Relaxed structures from a DFT study of the reaction Si3H8(g) → SiH(SiH3)2* + H* (dissociative adsorption) at two top atoms that surface each other across a trough (bare Si and bare Si) on otherwise H-covered Si(110)

They can include metastable forms and reference structures, such as a clean host or a free molecule. Learned potentials proposed many of the starting structures, and made any amorphous part.

A slab (H30Si63), relaxed in r2SCAN+rVV10 with the first 24 atoms held:
93
Lattice="11.5311 0 0 0 10.8716 0 0 0 27.5" pbc="T T F"
H 0 0.499 6
H 3.844 0.499 6
H 7.687 0.499 6
H 1.922 3.578 6
H 5.766 3.578 6
H 9.609 3.578 6
H 0 5.934 6
H 3.844 5.934 6
H 7.687 5.934 6
H 1.922 9.014 6
H 5.766 9.014 6
H 9.609 9.014 6
Si 0 1.359 7.217
Si 3.844 1.359 7.217
Si 7.687 1.359 7.217
Si 1.922 2.718 7.217
Si 5.766 2.718 7.217
Si 9.609 2.718 7.217
Si 0 6.795 7.217
Si 3.844 6.795 7.217
Si 7.687 6.795 7.217
Si 1.922 8.154 7.217
Si 5.766 8.154 7.217
Si 9.609 8.154 7.217
Si 3.844 0.002 9.133
Si 7.69 0.003 9.133
Si 11.529 -0.001 9.132
Si 1.919 4.076 9.131
Si 5.769 4.071 9.132
Si 9.609 4.074 9.133
Si 3.847 5.426 9.123
Si 7.687 5.434 9.13
Si 11.529 5.434 9.128
Si 1.922 9.517 9.128
Si 5.767 9.518 9.125
Si 9.607 9.513 9.131
Si 1.925 2.71 11.045
Si 3.847 6.809 11.03
Si 11.524 6.801 11.042
Si 1.917 8.154 11.047
Si 5.775 8.157 11.042
Si 0 1.356 11.053
Si 3.853 1.358 11.053
Si 7.682 1.357 11.055
Si 5.769 2.727 11.058
Si 9.606 2.716 11.055
Si 7.69 6.79 11.053
Si 9.603 8.162 11.057
Si 3.871 5.362 12.899
Si 11.525 5.429 12.947
Si 5.771 9.546 12.938
Si 3.851 0.032 12.999
Si 7.687 0.048 13.013
Si 11.527 0.005 12.984
Si 5.784 3.997 13.036
Si 1.908 4.065 12.969
Si 9.602 4.072 12.979
Si 7.665 5.414 12.96
Si 1.937 9.533 12.953
Si 9.594 9.532 12.974
Si 3.86 6.912 14.645
Si 3.947 1.445 14.878
Si 11.525 1.386 14.887
Si 7.574 1.466 14.899
Si 1.951 2.689 14.872
Si 9.577 2.703 14.89
Si 7.701 6.779 14.874
Si 11.513 6.786 14.861
Si 1.891 8.151 14.874
Si 5.814 8.171 14.854
Si 9.605 8.152 14.878
Si 5.744 2.943 15.133
H 3.855 5.715 15.904
H 0.007 0.5 16.094
H 3.866 0.541 16.073
H 7.646 0.552 16.087
H 1.937 3.6 16.067
H 9.623 3.605 16.084
H 7.675 5.946 16.116
H 11.523 5.907 16.071
H 1.991 8.998 16.1
H 5.706 9.014 16.081
H 9.612 9.001 16.109
Si 4.081 5.784 17.472
H 4.829 7.058 17.648
H 6.762 4.024 18.011
H 4.655 2.668 18.088
H 1.281 7.233 18.073
Si 5.314 3.976 18.292
H 1.145 4.807 18.275
Si 1.985 6.004 18.505
H 5.141 4.317 19.749
H 2.31 6.112 19.951

A slab (H30Si63), relaxed in r2SCAN+rVV10 with the first 24 atoms held:
93
Lattice="11.5311 0 0 0 10.8716 0 0 0 27.5" pbc="T T F"
H 0 0.499 6
H 3.844 0.499 6
H 7.687 0.499 6
H 1.922 3.578 6
H 5.766 3.578 6
H 9.609 3.578 6
H 0 5.934 6
H 3.844 5.934 6
H 7.687 5.934 6
H 1.922 9.014 6
H 5.766 9.014 6
H 9.609 9.014 6
Si 0 1.359 7.217
Si 3.844 1.359 7.217
Si 7.687 1.359 7.217
Si 1.922 2.718 7.217
Si 5.766 2.718 7.217
Si 9.609 2.718 7.217
Si 0 6.795 7.217
Si 3.844 6.795 7.217
Si 7.687 6.795 7.217
Si 1.922 8.154 7.217
Si 5.766 8.154 7.217
Si 9.609 8.154 7.217
Si 3.845 0.002 9.133
Si 7.688 0.003 9.134
Si 1.92 4.078 9.128
Si 5.77 4.07 9.136
Si 9.607 4.075 9.133
Si 3.848 5.426 9.122
Si 7.685 5.434 9.128
Si 11.528 5.434 9.13
Si 1.923 9.517 9.125
Si 5.767 9.517 9.128
Si 9.606 9.513 9.131
Si 11.528 10.87 9.13
Si 11.529 1.361 11.045
Si 1.927 2.711 11.039
Si 3.848 6.806 11.031
Si 11.523 6.8 11.046
Si 1.919 8.152 11.039
Si 5.774 8.156 11.048
Si 3.857 1.36 11.052
Si 7.678 1.355 11.059
Si 5.769 2.731 11.069
Si 9.603 2.715 11.053
Si 7.687 6.787 11.052
Si 9.601 8.159 11.055
Si 3.875 5.361 12.902
Si 1.936 9.546 12.93
Si 3.853 0.039 13.001
Si 7.682 0.046 13.018
Si 11.523 0.008 12.971
Si 1.909 4.067 12.959
Si 9.603 4.068 12.979
Si 7.665 5.407 12.957
Si 11.525 5.429 12.955
Si 5.766 9.538 12.953
Si 9.594 9.535 12.967
Si 5.785 3.988 13.063
Si 3.845 6.918 14.647
Si 1.882 8.171 14.843
Si 11.523 1.38 14.877
Si 3.95 1.453 14.885
Si 7.57 1.463 14.906
Si 1.945 2.687 14.857
Si 9.576 2.697 14.888
Si 7.719 6.774 14.866
Si 11.518 6.793 14.867
Si 5.82 8.151 14.875
Si 9.611 8.16 14.87
Si 5.751 2.951 15.18
H 3.723 5.704 15.884
H 1.893 3.619 16.035
H 0.013 0.494 16.084
H 3.847 0.531 16.067
H 7.658 0.541 16.086
H 9.631 3.598 16.083
H 0.025 5.947 16.101
H 7.736 5.935 16.101
H 1.971 9.036 16.055
H 5.721 8.989 16.107
H 9.609 9.007 16.102
H 5.682 5.894 17.294
Si 4.21 5.778 17.387
H 3.696 2.566 17.76
H 3.761 8.928 17.989
H 1.763 7.568 18.326
Si 3.433 3.841 18.455
Si 3.238 7.626 18.462
H 1.985 4.022 18.727
H 4.164 3.881 19.751
H 3.594 7.441 19.895

A slab (H30Si63), relaxed in r2SCAN+rVV10 with the first 24 atoms held:
93
Lattice="11.5311 0 0 0 10.8716 0 0 0 27.5" pbc="T T F"
H 0 0.499 6
H 3.844 0.499 6
H 7.687 0.499 6
H 1.922 3.578 6
H 5.766 3.578 6
H 9.609 3.578 6
H 0 5.934 6
H 3.844 5.934 6
H 7.687 5.934 6
H 1.922 9.014 6
H 5.766 9.014 6
H 9.609 9.014 6
Si 0 1.359 7.217
Si 3.844 1.359 7.217
Si 7.687 1.359 7.217
Si 1.922 2.718 7.217
Si 5.766 2.718 7.217
Si 9.609 2.718 7.217
Si 0 6.795 7.217
Si 3.844 6.795 7.217
Si 7.687 6.795 7.217
Si 1.922 8.154 7.217
Si 5.766 8.154 7.217
Si 9.609 8.154 7.217
Si 0.003 0 9.131
Si 1.924 4.078 9.128
Si 5.762 4.086 9.127
Si 9.611 4.08 9.126
Si 0.003 5.437 9.131
Si 3.84 5.442 9.135
Si 7.689 5.436 9.131
Si 1.921 9.51 9.133
Si 5.764 9.509 9.134
Si 9.611 9.514 9.131
Si 3.843 10.867 9.124
Si 7.685 10.868 9.128
Si 3.836 1.361 11.039
Si 7.69 1.36 11.047
Si 5.762 2.71 11.043
Si 9.615 2.714 11.038
Si 7.683 6.8 11.045
Si 9.613 8.148 11.046
Si 0.006 1.356 11.053
Si 1.921 2.727 11.053
Si 0.008 6.793 11.053
Si 3.839 6.778 11.069
Si 5.753 8.149 11.053
Si 1.931 8.155 11.054
Si 9.614 4.085 12.944
Si 5.733 4.161 12.925
Si 3.845 10.84 12.93
Si 7.677 10.827 12.934
Si 1.947 4.102 12.961
Si 0.007 5.442 12.981
Si 7.701 5.45 12.972
Si 1.922 9.472 13.006
Si 5.756 9.468 13.002
Si 9.622 9.498 12.972
Si 0.014 10.854 12.965
Si 3.82 5.53 13.067
Si 5.769 2.571 14.635
Si 7.73 1.328 14.849
Si 9.623 2.714 14.846
Si 3.795 1.344 14.854
Si 0.005 1.356 14.871
Si 1.904 2.734 14.872
Si 0.03 6.818 14.887
Si 7.655 6.829 14.873
Si 2.029 8.065 14.896
Si 5.648 8.062 14.891
Si 9.612 8.13 14.882
Si 3.839 6.576 15.178
H 3.895 0.467 16.057
H 7.631 0.501 16.091
H 11.525 0.507 16.103
H 1.92 3.571 16.108
H 5.975 3.587 16.068
H 9.596 3.587 16.059
H 7.689 5.913 16.062
H 11.52 5.917 16.084
H 1.939 8.99 16.075
H 5.75 8.984 16.072
H 9.603 9.024 16.083
Si 5.857 3.797 17.619
H 5.258 5.155 17.665
H 3.11 2.152 18.045
H 8.601 2.326 18.247
H 8.886 4.754 18.181
H 5.125 0.821 18.408
Si 4.492 2.151 18.574
Si 7.995 3.64 18.571
H 4.47 2.5 20.02
H 7.736 3.698 20.035
